Relaxed structures: Fm-3m Rh(110) on F-43m GaSb(110)

8 cells of Rh(110) on 3 of GaSb(110), with [001] along [1-1-2]; the film is strained by −1.4% and −1.4% in the plane and +1.2% along its normal. The learned potential PET-MAD placed the film on the substrate, for up to three pairs of terminations. DFT then relaxed up to 6 Å on each side of the interface, with the rest of the substrate held and the rest of the film rigid, and the same atoms of each slab alone.

The interface (Ga33Rh72Sb33), relaxed in r2SCAN+rVV10:
138
Lattice="4.3202 6.1097 0 -8.6404 6.1097 0 0 0 48" pbc="T T F"
Sb -2.166 1.736 6.938
Sb -6.486 7.846 6.938
Sb -2.166 7.846 6.938
Ga -0.007 0.458 7.718
Ga -4.328 6.568 7.718
Ga -0.007 6.568 7.718
Ga -2.155 3.026 9.276
Ga -6.476 9.136 9.276
Ga -2.156 9.136 9.276
Sb -4.317 4.568 9.404
Sb 0.003 4.568 9.404
Sb -4.317 10.677 9.404
Ga 0.003 0.015 11.547
Sb -2.157 1.552 11.511
Ga -4.317 6.124 11.547
Ga 0.003 6.124 11.547
Sb -6.477 7.662 11.511
Sb -2.157 7.662 11.511
Ga -2.16 3.055 13.693
Ga 2.16 3.055 13.693
Sb -4.32 4.582 13.693
Sb 0 4.582 13.693
Ga -2.16 9.165 13.693
Sb -4.32 10.692 13.693
Ga 0 0 15.853
Sb -2.16 1.527 15.853
Ga -4.32 6.11 15.853
Ga 0 6.11 15.853
Sb -6.48 7.637 15.853
Sb -2.16 7.637 15.853
Ga -2.16 3.055 18.013
Ga 2.16 3.055 18.013
Sb -4.32 4.582 18.013
Sb 0 4.582 18.013
Ga -2.16 9.165 18.013
Sb -4.32 10.692 18.013
Ga 0 0 20.173
Sb -2.16 1.527 20.173
Ga -4.32 6.11 20.173
Ga 0 6.11 20.173
Sb -6.48 7.637 20.173
Sb -2.16 7.637 20.173
Ga -2.16 3.055 22.333
Ga 2.16 3.055 22.333
Sb -4.32 4.582 22.333
Sb 0 4.582 22.333
Ga -2.16 9.165 22.333
Sb -4.32 10.692 22.333
Sb 2.096 7.509 24.367
Ga -8.626 6.119 24.477
Ga -0.143 6.135 24.453
Sb -6.454 7.618 24.47
Ga -4.314 6.081 24.552
Sb -2.208 7.75 24.572
Ga -2.229 2.933 26.44
Ga 2.242 3.245 26.419
Sb -0.076 4.468 26.491
Sb -4.23 10.845 26.709
Ga -2.017 9.353 26.753
Sb -4.079 4.759 26.933
Sb -2.216 7.05 28.359
Sb 1.675 7.7 28.84
Rh -0.603 9.262 28.9
Sb -6.62 8.812 29.014
Ga -0.445 4.572 29.141
Ga 4.108 5.897 29.135
Rh -0.38 2.191 30.195
Rh 1.784 5.284 30.213
Rh -2.604 3.807 30.339
Rh -0.453 6.826 30.264
Ga -4.773 5.26 30.367
Rh -6.857 6.697 30.436
Rh -4.688 9.831 30.416
Rh -2.643 8.356 30.464
Rh -0.421 4.513 31.715
Rh -2.583 6.042 31.728
Rh 3.914 6.02 31.746
Rh -4.731 7.526 31.728
Rh 1.753 7.562 31.706
Rh -0.428 9.101 31.708
Rh 1.753 2.979 31.751
Rh -2.568 10.601 31.779
Rh -0.416 2.212 33.041
Rh -2.569 3.742 33.039
Rh -0.411 6.791 33.049
Rh -4.726 5.263 33.104
Rh 1.746 5.278 33.054
Rh -6.896 6.798 33.096
Rh -2.562 8.313 33.101
Rh -4.736 9.849 33.094
Rh 1.745 2.984 34.417
Rh -0.414 4.512 34.412
Rh -2.573 6.025 34.428
Rh 3.901 6.033 34.426
Rh -4.733 7.554 34.428
Rh 1.738 7.556 34.408
Rh -0.405 9.084 34.417
Rh -2.573 10.611 34.437
Rh -0.413 2.211 35.779
Rh -2.573 3.739 35.779
Rh -4.733 5.266 35.779
Rh 1.747 5.266 35.779
Rh -6.893 6.794 35.779
Rh -0.413 6.794 35.779
Rh -2.573 8.321 35.779
Rh -4.733 9.849 35.779
Rh 1.747 2.975 37.083
Rh -0.413 4.503 37.083
Rh -2.574 6.03 37.083
Rh 3.907 6.03 37.083
Rh -4.734 7.558 37.083
Rh 1.747 7.558 37.083
Rh -0.413 9.085 37.083
Rh -2.574 10.613 37.083
Rh -0.413 2.213 38.462
Rh -2.574 3.741 38.462
Rh -4.734 5.268 38.462
Rh 1.747 5.268 38.462
Rh -6.894 6.796 38.462
Rh -0.413 6.796 38.462
Rh -2.574 8.323 38.462
Rh -4.734 9.85 38.462
Rh 1.748 2.976 39.833
Rh -0.412 4.504 39.833
Rh -2.572 6.031 39.833
Rh 3.908 6.031 39.833
Rh -4.733 7.558 39.833
Rh 1.748 7.558 39.833
Rh -0.412 9.086 39.833
Rh -2.572 10.613 39.833
Rh -0.41 2.209 41.062
Rh -2.57 3.736 41.062
Rh -4.73 5.264 41.062
Rh 1.75 5.264 41.062
Rh -6.89 6.791 41.062
Rh -0.41 6.791 41.062
Rh -2.57 8.319 41.062
Rh -4.73 9.846 41.062

The strained slab of Fm-3m Rh(110) alone (Rh72), relaxed in r2SCAN+rVV10:
72
Lattice="4.3202 6.1097 0 -8.6404 6.1097 0 0 0 24" pbc="T T F"
Rh -0.425 2.211 6.705
Rh -2.585 3.739 6.705
Rh -4.745 5.266 6.705
Rh 1.736 5.266 6.705
Rh -6.905 6.793 6.705
Rh -0.425 6.794 6.705
Rh -2.585 8.321 6.705
Rh -4.745 9.848 6.705
Rh 1.736 2.975 7.947
Rh -0.424 4.502 7.947
Rh -2.585 6.03 7.947
Rh 3.896 6.03 7.947
Rh -4.745 7.557 7.947
Rh 1.736 7.557 7.947
Rh -0.424 9.084 7.947
Rh -2.585 10.612 7.948
Rh -0.425 2.211 9.307
Rh -2.585 3.739 9.307
Rh -4.745 5.266 9.307
Rh 1.735 5.266 9.307
Rh -6.905 6.794 9.307
Rh -0.425 6.794 9.307
Rh -2.585 8.321 9.307
Rh -4.745 9.848 9.307
Rh 1.735 2.975 10.673
Rh -0.425 4.503 10.673
Rh -2.585 6.03 10.673
Rh 3.895 6.03 10.673
Rh -4.745 7.558 10.673
Rh 1.735 7.558 10.673
Rh -0.425 9.085 10.673
Rh -2.585 10.612 10.673
Rh -0.425 2.211 12.012
Rh -2.585 3.739 12.012
Rh -4.745 5.266 12.012
Rh 1.736 5.266 12.012
Rh -6.905 6.793 12.012
Rh -0.425 6.793 12.012
Rh -2.585 8.321 12.012
Rh -4.745 9.848 12.012
Rh 1.735 2.975 13.316
Rh -0.425 4.503 13.316
Rh -2.585 6.03 13.316
Rh 3.895 6.03 13.316
Rh -4.745 7.557 13.316
Rh 1.735 7.557 13.316
Rh -0.425 9.085 13.316
Rh -2.585 10.612 13.316
Rh -0.425 2.213 14.695
Rh -2.585 3.74 14.695
Rh -4.745 5.268 14.695
Rh 1.735 5.268 14.695
Rh -6.905 6.795 14.695
Rh -0.425 6.795 14.695
Rh -2.585 8.323 14.695
Rh -4.745 9.85 14.695
Rh 1.736 2.976 16.065
Rh -0.424 4.503 16.065
Rh -2.584 6.031 16.065
Rh 3.896 6.031 16.065
Rh -4.744 7.558 16.065
Rh 1.736 7.558 16.065
Rh -0.424 9.085 16.065
Rh -2.584 10.613 16.065
Rh -0.422 2.209 17.294
Rh -2.582 3.736 17.294
Rh -4.742 5.264 17.294
Rh 1.739 5.264 17.294
Rh -6.902 6.791 17.294
Rh -0.422 6.791 17.294
Rh -2.582 8.319 17.294
Rh -4.742 9.846 17.294
